Relaxed point defects in TaCu3Te4 (P-43m)

Each is one defect in a periodic cell, named by the atoms that it adds and removes. Nearby atoms may have rearranged, and its site needn't be the most stable one. Unless it was free, the lattice is the bulk crystal's, which may come from another functional.

One Te vacancy (Cu24Ta8Te31), relaxed in r2SCAN:
63
Lattice="11.9235 0 0 0 11.9235 0 11.9235 11.9235 11.9235" pbc="T T T"
Ta 5.905 0.03 0.03
Cu 8.895 0.002 0.002
Cu 5.931 2.986 0.015
Ta 0.03 5.905 0.03
Cu 2.986 5.931 0.015
Cu 8.971 5.892 0.048
Ta 5.96 5.96 0.023
Cu 0.002 8.895 0.002
Cu 5.892 8.971 0.048
Cu 2.636 0.195 0.195
Cu 0.195 2.636 0.195
Te 7.472 1.54 1.54
Te 10.485 4.315 1.54
Te 1.54 7.472 1.54
Te 7.497 7.497 1.528
Te 10.392 10.392 1.534
Te 4.315 10.485 1.54
Te 4.439 4.439 1.568
Cu 12.118 12.118 2.636
Cu 11.938 5.931 2.986
Cu 5.977 5.977 3
Cu 5.931 11.938 2.986
Te 13.464 10.485 4.315
Te 10.485 13.464 4.315
Te 7.509 4.45 4.45
Te 13.492 4.439 4.439
Te 4.45 7.509 4.45
Te 10.418 7.48 4.423
Te 7.48 10.418 4.423
Te 4.439 13.492 4.439
Cu 11.971 8.971 5.892
Cu 14.909 11.938 5.931
Cu 8.971 11.971 5.892
Ta 11.954 11.954 5.905
Cu 11.938 14.909 5.931
Ta 5.978 5.978 5.978
Cu 8.963 5.977 5.977
Ta 11.947 5.96 5.96
Cu 14.923 5.977 5.977
Cu 5.977 8.963 5.977
Ta 5.96 11.947 5.96
Cu 5.977 14.923 5.977
Te 10.414 10.414 7.411
Te 7.507 7.507 7.507
Te 13.452 7.497 7.497
Te 16.346 10.418 7.48
Te 7.497 13.452 7.497
Te 13.463 13.463 7.472
Te 10.418 16.346 7.48
Te 16.373 16.373 7.509
Cu 11.925 11.925 8.895
Cu 17.815 11.971 8.971
Cu 11.971 17.815 8.971
Cu 17.901 17.901 8.963
Te 13.457 10.392 10.392
Te 19.334 10.414 10.414
Te 10.392 13.457 10.392
Te 19.403 16.346 10.418
Te 10.414 19.334 10.414
Te 16.346 19.403 10.418
Te 16.238 13.464 10.485
Te 13.464 16.238 10.485
Ta 11.845 11.845 11.845
